ZnInGaTe3S (P1)

ZnInGaTe3S was built from ZnInGaTe4 (I-4; itself a constructed crystal) by replacing 25% of the Te by S in an ordered pattern.

Method
Our DFT code relaxed the cell in HSE06, with our DFT code's soft PAW datasets, plane waves to 420 eV, Gaussian smearing of 0.02 eV, and energies, forces and stresses corrected to twice the k-points along each axis by r2SCAN's change. That geometry also served for G0W0@r2SCAN (VASP). A copy was also relaxed with r2SCAN (our DFT code).

Computing times, on virtual CPUs of a shared Intel Xeon server
Method | k-points | One run
HSE06 (our DFT code) | 3×3×3 | 4.2 min on 1 CPU
r2SCAN (our DFT code) | 6×6×6 | 2.6 min on 4 CPUs
r2SCAN+D3(BJ) (our DFT code) | 6×6×6 | 2.5 min on 2 CPUs
G0W0@r2SCAN (VASP) | 3×3×3 | not given
One run is the wall time to compute the 7-atom cell from scratch, at fixed geometry with those k-points, plus any analysis of its bands, orbitals and charges, which differs between methods. Semilocal runs correct the energies, forces and stresses of HSE06 (our DFT code) for a coarse k-mesh, and a single run's time leaves them out.

The G0W0@r2SCAN gap is rough, as its basis and k-mesh aren't fully converged. Spin-orbit coupling is left out of the properties listed below, though the crystal holds Te. The formation energy's elemental references include the S8 molecule. The HSE06 k-mesh is coarse, which can put its gap about 0.05 eV off.

Properties
Property | HSE06 | G0W0@r2SCAN | r2SCAN
Band gap (eV) | 1.76 | 2.00 | 1.32
Formation energy (eV/atom) | −0.556 | n/a | −0.555
Volume per atom (Å³) | 30.13 | n/a | 29.96
Harmonic-mean electron mass (m_e) | n/a | n/a | 0.237

In HSE06 the gap is nearly direct. Local-orbital PBEsol in the program SIESTA disagrees on the harmonic-mean electron mass, giving 0.119 m_e. PBEsol in our DFT code disagrees on the formation energy, giving −0.398 eV/atom.

Stability
At 0 K, HSE06 finds no imaginary vibration at the zone centre. Its HSE06 energy of mixing from ZnInGaTe4 and ZnInGaS4 in the I-4 structure is +24 meV/atom.

Structure
The crystal is triclinic (P1). Its primitive cell in extended XYZ format, in Å:
7
Lattice="-2.8887 3.0025 6.04 2.9749 -2.8487 6.0067 2.9499 2.9099 -5.9643" pbc="T T T"
Zn 5.831 0.145 0.111
Ga 3.075 2.905 0.119
In 3.068 0.16 2.957
S 1.518 -1.318 7.402
Te 1.676 1.342 -1.481
Te 1.438 4.303 1.663
Te 1.367 1.708 4.529